Relaxed surfaces of Nb5Rh6Sb6 (Cm)

Miller indices refer to the conventional cell with roughly a = 7.6 Å, b = 13.1 Å, c = 7.6 Å, beta = 109.5°. A slab's termination, or an adsorbate's site, needn't be the most stable one. Unless it was free, the lattice is the bulk crystal's, which may come from another functional.

A (001) slab (10 Nb, 12 Rh and 12 Sb atoms), relaxed in RPBE with the first 17 atoms held:
34
Lattice="7.6111 0 0 -3.8055 6.6025 0 0 0 27.3641" pbc="T T F"
Nb 2.567 0 10.95
Nb -1.282 2.226 10.954
Nb 2.523 4.376 10.954
Rh 5.077 0 11.667
Rh 1.271 2.204 11.857
Rh -2.534 4.399 11.857
Sb 7.541 0 12.797
Sb 3.846 2.135 12.807
Sb 0.041 4.467 12.807
Nb 1.269 2.195 14.557
Nb -2.537 4.408 14.557
Rh 0.184 0 15.498
Rh 3.716 2.372 15.502
Rh -0.089 4.23 15.502
Sb 2.72 0 16.212
Sb 6.264 2.057 16.296
Sb 2.458 4.546 16.296
Nb 3.801 2.203 7.542
Nb -0.004 4.399 7.542
Rh 2.777 0 8.394
Rh 6.21 2.428 8.406
Rh 2.404 4.175 8.406
Sb 5.311 0 8.985
Sb 1.146 1.996 9.061
Sb 4.951 4.607 9.061
Nb 0.042 0 18.139
Nb 3.792 2.225 18.141
Nb -0.014 4.377 18.141
Rh 2.543 0 18.882
Rh -1.261 2.205 18.925
Rh 2.545 4.397 18.925
Sb 5.08 0 19.846
Sb 1.277 2.196 19.888
Sb -2.528 4.407 19.888

A (001) slab with H added as an adsorbate (1 H, 10 Nb, 12 Rh and 12 Sb atoms), relaxed in RPBE with the first 26 atoms held:
35
Lattice="7.6111 0 0 -3.8055 6.6025 0 0 0 27.3641" pbc="T T F"
Sb 1.277 2.196 6.226
Sb -2.528 4.407 6.226
Sb 5.08 0 6.268
Rh 2.543 0 7.232
Rh -1.261 2.205 7.189
Rh 2.545 4.397 7.189
Nb 0.042 0 7.976
Nb 3.792 2.225 7.973
Nb -0.014 4.377 7.973
Sb 6.264 2.057 9.819
Sb 2.458 4.546 9.819
Sb 2.72 0 9.902
Rh 0.184 0 10.616
Rh 3.716 2.372 10.612
Rh -0.089 4.23 10.612
Nb 1.269 2.195 11.557
Nb -2.537 4.408 11.557
Sb 7.541 0 13.317
Sb 3.846 2.135 13.307
Sb 0.041 4.467 13.307
Rh 1.271 2.204 14.257
Rh -2.534 4.399 14.257
Rh 5.077 0 14.447
Nb 2.567 0 15.164
Nb -1.282 2.226 15.16
Nb 2.523 4.376 15.16
Sb 1.14 2.02 17.042
Sb -2.635 4.598 17.042
Sb 1.489 6.585 17.12
Rh 2.76 0.025 17.711
Rh 6.197 2.399 17.703
Rh 2.437 4.174 17.701
Nb 3.803 2.2 18.613
Nb -0.002 4.399 18.605
H 0.01 4.39 20.401

A (001) slab with H added as an adsorbate (1 H, 10 Nb, 12 Rh and 12 Sb atoms), relaxed in RPBE with the first 26 atoms held:
35
Lattice="7.6111 0 0 -3.8055 6.6025 0 0 0 27.3641" pbc="T T F"
Sb 1.277 2.196 6.226
Sb -2.528 4.407 6.226
Sb 5.08 0 6.268
Rh 2.543 0 7.232
Rh -1.261 2.205 7.189
Rh 2.545 4.397 7.189
Nb 0.042 0 7.976
Nb 3.792 2.225 7.973
Nb -0.014 4.377 7.973
Sb 6.264 2.057 9.819
Sb 2.458 4.546 9.819
Sb 2.72 0 9.902
Rh 0.184 0 10.616
Rh 3.716 2.372 10.612
Rh -0.089 4.23 10.612
Nb 1.269 2.195 11.557
Nb -2.537 4.408 11.557
Sb 7.541 0 13.317
Sb 3.846 2.135 13.307
Sb 0.041 4.467 13.307
Rh 1.271 2.204 14.257
Rh -2.534 4.399 14.257
Rh 5.077 0 14.447
Nb 2.567 0 15.164
Nb -1.282 2.226 15.16
Nb 2.523 4.376 15.16
Sb 1.163 1.993 17.03
Sb -2.643 4.595 17.032
Sb 5.323 0.003 17.122
Rh -1.382 2.435 17.709
Rh 2.419 4.184 17.73
Rh -1.018 6.585 17.716
Nb 3.813 2.194 18.59
Nb -0.006 4.402 18.584
H 2.732 3.639 19.471

A (001) slab with H added as an adsorbate (1 H, 10 Nb, 12 Rh and 12 Sb atoms), relaxed in RPBE with the first 26 atoms held:
35
Lattice="7.6111 0 0 -3.8055 6.6025 0 0 0 27.3641" pbc="T T F"
Sb 1.277 2.196 6.226
Sb -2.528 4.407 6.226
Sb 5.08 0 6.268
Rh 2.543 0 7.232
Rh -1.261 2.205 7.189
Rh 2.545 4.397 7.189
Nb 0.042 0 7.976
Nb 3.792 2.225 7.973
Nb -0.014 4.377 7.973
Sb 6.264 2.057 9.819
Sb 2.458 4.546 9.819
Sb 2.72 0 9.902
Rh 0.184 0 10.616
Rh 3.716 2.372 10.612
Rh -0.089 4.23 10.612
Nb 1.269 2.195 11.557
Nb -2.537 4.408 11.557
Sb 7.541 0 13.317
Sb 3.846 2.135 13.307
Sb 0.041 4.467 13.307
Rh 1.271 2.204 14.257
Rh -2.534 4.399 14.257
Rh 5.077 0 14.447
Nb 2.567 0 15.164
Nb -1.282 2.226 15.16
Nb 2.523 4.376 15.16
Sb 5.33 0 17.096
Sb 1.139 2.011 17.052
Sb 4.944 4.591 17.052
Rh 2.767 0 17.703
Rh -1.4 2.438 17.726
Rh 2.405 4.165 17.726
Nb 3.807 2.173 18.604
Nb 0.002 4.429 18.604
H 3.244 0 19.458
